Relaxed structures from a DFT study of CHCHCHC adsorbed on Pt(111)

They can include metastable forms and reference structures, such as a clean host or a free molecule. Learned potentials proposed many of the starting structures, and made any amorphous part.

A slab (C4H3Pt76), relaxed in rev-vdW-DF2 with the first 38 atoms held:
83
Lattice="12.1874 0 0 -6.0937 10.5546 0 0 0 25" pbc="T T F"
Pt 0 0 6
Pt 4.811 0.555 6
Pt 9.622 1.111 6
Pt 2.245 1.667 6
Pt 7.056 2.222 6
Pt -0.321 2.777 6
Pt 4.49 3.333 6
Pt 9.301 3.889 6
Pt 1.924 4.444 6
Pt 6.735 5 6
Pt -0.641 5.555 6
Pt 4.169 6.111 6
Pt -3.207 6.666 6
Pt 1.604 7.222 6
Pt 6.414 7.777 6
Pt -0.962 8.333 6
Pt 3.849 8.888 6
Pt -3.528 9.444 6
Pt 1.283 9.999 6
Pt 3.207 0.37 8.283
Pt 8.018 0.926 8.283
Pt 0.641 1.481 8.283
Pt 5.452 2.037 8.283
Pt 10.263 2.592 8.283
Pt 2.886 3.148 8.283
Pt 7.697 3.703 8.283
Pt 0.321 4.259 8.283
Pt 5.132 4.814 8.283
Pt -2.245 5.37 8.283
Pt 2.566 5.925 8.283
Pt 7.377 6.481 8.283
Pt 0 7.036 8.283
Pt 4.811 7.592 8.283
Pt -2.566 8.147 8.283
Pt 2.245 8.703 8.283
Pt -5.132 9.258 8.283
Pt -0.321 9.814 8.283
Pt 4.49 10.369 8.283
Pt 1.609 0.201 10.531
Pt 11.222 1.306 10.535
Pt 1.275 2.971 10.538
Pt 0.955 5.735 10.529
Pt -1.608 6.859 10.533
Pt 3.21 7.4 10.524
Pt -4.171 7.97 10.539
Pt 0.64 8.527 10.532
Pt 5.451 9.077 10.531
Pt -1.919 9.653 10.533
Pt 2.885 10.189 10.536
Pt 6.426 0.768 10.56
Pt 3.866 1.888 10.577
Pt 8.656 2.419 10.564
Pt 6.101 3.523 10.594
Pt -1.314 4.075 10.572
Pt 3.547 4.616 10.581
Pt 8.341 5.177 10.569
Pt 5.792 6.284 10.586
Pt 0.009 0.044 12.831
Pt 4.807 0.549 12.833
Pt 9.657 1.083 12.826
Pt 2.246 1.685 12.826
Pt -0.303 2.797 12.841
Pt 1.908 4.474 12.829
Pt -0.644 5.581 12.835
Pt 4.115 6.179 12.84
Pt -3.19 6.735 12.82
Pt 1.59 7.233 12.822
Pt 6.406 7.887 12.847
Pt -0.962 8.349 12.826
Pt 3.841 8.91 12.835
Pt -3.528 9.49 12.832
Pt 1.282 9.984 12.83
Pt 7.048 2.145 12.921
Pt 6.656 5.191 12.911
Pt 4.474 3.35 13.02
Pt 9.369 3.904 12.972
C 7.667 3.696 13.966
C 4.691 3.502 14.976
C 7.026 4.426 15.012
H 3.808 3.213 15.556
C 5.766 4.032 15.619
H 7.66 5.109 15.588
H 5.677 4.221 16.696

A slab (C4H3Pt76), relaxed in rev-vdW-DF2 with the first 38 atoms held:
83
Lattice="12.1874 0 0 -6.0937 10.5546 0 0 0 25" pbc="T T F"
Pt 0 0 6
Pt 4.811 0.555 6
Pt 9.622 1.111 6
Pt 2.245 1.667 6
Pt 7.056 2.222 6
Pt -0.321 2.777 6
Pt 4.49 3.333 6
Pt 9.301 3.889 6
Pt 1.924 4.444 6
Pt 6.735 5 6
Pt -0.641 5.555 6
Pt 4.169 6.111 6
Pt -3.207 6.666 6
Pt 1.604 7.222 6
Pt 6.414 7.777 6
Pt -0.962 8.333 6
Pt 3.849 8.888 6
Pt -3.528 9.444 6
Pt 1.283 9.999 6
Pt 3.207 0.37 8.283
Pt 8.018 0.926 8.283
Pt 0.641 1.481 8.283
Pt 5.452 2.037 8.283
Pt 10.263 2.592 8.283
Pt 2.886 3.148 8.283
Pt 7.697 3.703 8.283
Pt 0.321 4.259 8.283
Pt 5.132 4.814 8.283
Pt -2.245 5.37 8.283
Pt 2.566 5.925 8.283
Pt 7.377 6.481 8.283
Pt 0 7.036 8.283
Pt 4.811 7.592 8.283
Pt -2.566 8.147 8.283
Pt 2.245 8.703 8.283
Pt -5.132 9.258 8.283
Pt -0.321 9.814 8.283
Pt 4.49 10.369 8.283
Pt 1.634 0.165 10.541
Pt 11.24 1.278 10.522
Pt 8.66 2.393 10.536
Pt 1.303 2.948 10.527
Pt 6.092 3.51 10.53
Pt -1.278 4.058 10.511
Pt 3.532 4.62 10.534
Pt 8.345 5.183 10.535
Pt 5.764 6.295 10.533
Pt -4.152 7.955 10.534
Pt 5.459 9.063 10.524
Pt 6.408 0.722 10.569
Pt 3.868 1.82 10.561
Pt 0.977 5.746 10.552
Pt -1.583 6.872 10.579
Pt 3.177 7.405 10.588
Pt 0.64 8.512 10.597
Pt -1.882 9.599 10.617
Pt 2.877 10.174 10.57
Pt 9.713 1.142 12.835
Pt 2.231 1.673 12.844
Pt 7.086 2.267 12.811
Pt -0.286 2.745 12.821
Pt 4.49 3.377 12.838
Pt 9.305 3.874 12.831
Pt 1.94 4.418 12.832
Pt 6.726 4.994 12.827
Pt -0.662 5.434 12.766
Pt 4.189 6.112 12.841
Pt -3.23 6.619 12.832
Pt 6.447 7.756 12.825
Pt 3.956 8.876 12.845
Pt -3.531 9.416 12.832
Pt -6.057 10.547 12.832
Pt 4.736 0.686 12.94
Pt 1.475 10.053 12.885
Pt 1.663 7.186 12.976
Pt -0.98 8.194 13.089
C -0.348 9.92 13.921
C 0.307 7.457 14.563
C 0.622 9.825 14.981
H 0.09 6.513 15.078
C 0.917 8.488 15.335
H 7.007 0.126 15.592
H 1.538 8.245 16.203

A slab (C4H3Pt76), relaxed in rev-vdW-DF2 with the first 38 atoms held:
83
Lattice="12.1874 0 0 -6.0937 10.5546 0 0 0 25" pbc="T T F"
Pt 0 0 6
Pt 4.811 0.555 6
Pt 9.622 1.111 6
Pt 2.245 1.667 6
Pt 7.056 2.222 6
Pt -0.321 2.777 6
Pt 4.49 3.333 6
Pt 9.301 3.889 6
Pt 1.924 4.444 6
Pt 6.735 5 6
Pt -0.641 5.555 6
Pt 4.169 6.111 6
Pt -3.207 6.666 6
Pt 1.604 7.222 6
Pt 6.414 7.777 6
Pt -0.962 8.333 6
Pt 3.849 8.888 6
Pt -3.528 9.444 6
Pt 1.283 9.999 6
Pt 3.207 0.37 8.283
Pt 8.018 0.926 8.283
Pt 0.641 1.481 8.283
Pt 5.452 2.037 8.283
Pt 10.263 2.592 8.283
Pt 2.886 3.148 8.283
Pt 7.697 3.703 8.283
Pt 0.321 4.259 8.283
Pt 5.132 4.814 8.283
Pt -2.245 5.37 8.283
Pt 2.566 5.925 8.283
Pt 7.377 6.481 8.283
Pt 0 7.036 8.283
Pt 4.811 7.592 8.283
Pt -2.566 8.147 8.283
Pt 2.245 8.703 8.283
Pt -5.132 9.258 8.283
Pt -0.321 9.814 8.283
Pt 4.49 10.369 8.283
Pt 6.412 0.726 10.53
Pt 11.222 1.288 10.521
Pt 3.834 1.84 10.535
Pt 8.655 2.406 10.53
Pt 1.266 2.966 10.529
Pt 6.085 3.507 10.513
Pt -1.296 4.082 10.535
Pt 3.516 4.63 10.53
Pt 0.935 5.748 10.539
Pt 3.197 7.405 10.536
Pt 2.891 10.166 10.528
Pt 1.605 0.169 10.569
Pt 8.35 5.211 10.576
Pt 5.777 6.308 10.552
Pt -1.645 6.861 10.619
Pt -4.167 7.954 10.594
Pt 0.615 8.505 10.56
Pt 5.474 9.044 10.593
Pt -1.931 9.608 10.569
Pt 12.117 0.072 12.846
Pt 4.821 0.601 12.809
Pt 9.607 1.096 12.827
Pt 2.202 1.761 12.84
Pt 7.049 2.197 12.828
Pt -0.352 2.794 12.837
Pt 4.444 3.335 12.825
Pt 9.285 3.83 12.828
Pt 1.903 4.469 12.832
Pt 6.672 4.891 12.763
Pt -0.645 5.532 12.834
Pt 4.149 6.1 12.821
Pt 1.639 7.213 12.841
Pt 1.318 10.018 12.832
Pt -0.807 8.363 12.942
Pt 3.844 8.895 12.851
Pt -3.62 9.622 12.88
Pt 6.36 7.79 12.976
Pt -3.28 6.55 13.08
C -2.468 8.196 13.915
C 7.489 6.963 14.551
C -3.22 8.844 14.958
H 6.958 6.156 15.071
C -4.398 8.135 15.305
H -2.808 9.643 15.578
H 7.174 8.422 16.162

A slab (C4H3Pt76), relaxed in rev-vdW-DF2 with the first 38 atoms held:
83
Lattice="12.1874 0 0 -6.0937 10.5546 0 0 0 25" pbc="T T F"
Pt 0 0 6
Pt 4.811 0.555 6
Pt 9.622 1.111 6
Pt 2.245 1.667 6
Pt 7.056 2.222 6
Pt -0.321 2.777 6
Pt 4.49 3.333 6
Pt 9.301 3.889 6
Pt 1.924 4.444 6
Pt 6.735 5 6
Pt -0.641 5.555 6
Pt 4.169 6.111 6
Pt -3.207 6.666 6
Pt 1.604 7.222 6
Pt 6.414 7.777 6
Pt -0.962 8.333 6
Pt 3.849 8.888 6
Pt -3.528 9.444 6
Pt 1.283 9.999 6
Pt 3.207 0.37 8.283
Pt 8.018 0.926 8.283
Pt 0.641 1.481 8.283
Pt 5.452 2.037 8.283
Pt 10.263 2.592 8.283
Pt 2.886 3.148 8.283
Pt 7.697 3.703 8.283
Pt 0.321 4.259 8.283
Pt 5.132 4.814 8.283
Pt -2.245 5.37 8.283
Pt 2.566 5.925 8.283
Pt 7.377 6.481 8.283
Pt 0 7.036 8.283
Pt 4.811 7.592 8.283
Pt -2.566 8.147 8.283
Pt 2.245 8.703 8.283
Pt -5.132 9.258 8.283
Pt -0.321 9.814 8.283
Pt 4.49 10.369 8.283
Pt 1.592 0.182 10.527
Pt 6.42 0.736 10.527
Pt 3.845 1.846 10.532
Pt 8.68 2.42 10.533
Pt 6.106 3.519 10.524
Pt 8.331 5.189 10.533
Pt -4.201 7.95 10.527
Pt 5.434 9.088 10.542
Pt -1.931 9.618 10.52
Pt 2.897 10.206 10.54
Pt 11.25 1.348 10.587
Pt 1.29 2.973 10.585
Pt -1.252 4.085 10.584
Pt 3.534 4.625 10.562
Pt 0.985 5.728 10.586
Pt 5.714 6.293 10.583
Pt -1.602 6.833 10.568
Pt 3.186 7.409 10.578
Pt 0.655 8.498 10.569
Pt 4.828 0.559 12.831
Pt 9.627 1.136 12.848
Pt 2.275 1.556 12.828
Pt 7.102 2.229 12.827
Pt 4.611 3.263 12.807
Pt 9.276 3.92 12.822
Pt 6.722 5.012 12.834
Pt -3.287 6.706 12.829
Pt 6.358 7.772 12.842
Pt -1.012 8.436 12.835
Pt 3.834 8.939 12.84
Pt -3.563 9.426 12.822
Pt 1.278 10.066 12.841
Pt 6.081 10.549 12.841
Pt 2.112 4.274 12.891
Pt -0.719 5.739 12.884
Pt -0.358 2.735 13.044
Pt 4.11 6.163 13.008
Pt 1.532 7.351 12.952
C 0.39 4.316 13.94
C 2.769 5.494 14.422
C 0.321 5.451 14.813
C 1.564 6.282 14.809
H 3.365 5.045 15.235
H -0.41 5.555 15.621
H 1.665 6.995 15.639

A slab (C4H3Pt76), relaxed in rev-vdW-DF2 with the first 38 atoms held:
83
Lattice="12.1874 0 0 -6.0937 10.5546 0 0 0 25" pbc="T T F"
Pt 0 0 6
Pt 4.811 0.555 6
Pt 9.622 1.111 6
Pt 2.245 1.667 6
Pt 7.056 2.222 6
Pt -0.321 2.777 6
Pt 4.49 3.333 6
Pt 9.301 3.889 6
Pt 1.924 4.444 6
Pt 6.735 5 6
Pt -0.641 5.555 6
Pt 4.169 6.111 6
Pt -3.207 6.666 6
Pt 1.604 7.222 6
Pt 6.414 7.777 6
Pt -0.962 8.333 6
Pt 3.849 8.888 6
Pt -3.528 9.444 6
Pt 1.283 9.999 6
Pt 3.207 0.37 8.283
Pt 8.018 0.926 8.283
Pt 0.641 1.481 8.283
Pt 5.452 2.037 8.283
Pt 10.263 2.592 8.283
Pt 2.886 3.148 8.283
Pt 7.697 3.703 8.283
Pt 0.321 4.259 8.283
Pt 5.132 4.814 8.283
Pt -2.245 5.37 8.283
Pt 2.566 5.925 8.283
Pt 7.377 6.481 8.283
Pt 0 7.036 8.283
Pt 4.811 7.592 8.283
Pt -2.566 8.147 8.283
Pt 2.245 8.703 8.283
Pt -5.132 9.258 8.283
Pt -0.321 9.814 8.283
Pt 4.49 10.369 8.283
Pt 3.856 1.841 10.533
Pt 1.288 2.963 10.532
Pt 6.102 3.513 10.524
Pt -1.28 4.08 10.536
Pt 3.537 4.63 10.535
Pt 8.338 5.194 10.531
Pt 0.968 5.746 10.528
Pt 5.773 6.306 10.535
Pt -1.6 6.866 10.539
Pt -4.178 7.974 10.538
Pt -1.931 9.635 10.536
Pt 1.573 0.189 10.579
Pt 6.434 0.723 10.572
Pt 11.226 1.288 10.584
Pt 8.683 2.406 10.565
Pt 3.221 7.418 10.55
Pt 0.652 8.535 10.563
Pt 5.45 9.098 10.594
Pt 2.89 10.184 10.57
Pt 4.814 0.567 12.847
Pt 2.258 1.686 12.821
Pt 7.021 2.286 12.829
Pt -0.3 2.827 12.814
Pt 4.493 3.331 12.829
Pt 9.295 3.981 12.838
Pt 1.942 4.445 12.827
Pt 6.732 5.02 12.832
Pt -0.642 5.587 12.828
Pt 4.173 6.087 12.837
Pt -3.207 6.702 12.828
Pt 1.59 7.185 12.817
Pt 6.434 7.758 12.84
Pt -0.96 8.35 12.84
Pt -3.504 9.453 12.834
Pt 9.61 1.266 12.905
Pt 3.885 8.821 12.921
Pt 1.255 10.004 12.995
Pt -6.067 10.542 13.035
C 2.955 10.16 14.014
C 11.996 0.113 14.987
C 9.509 0.455 15.065
H 0.739 0.046 15.56
C 10.833 0.389 15.644
H 8.734 0.962 15.65
H 10.897 0.625 16.713
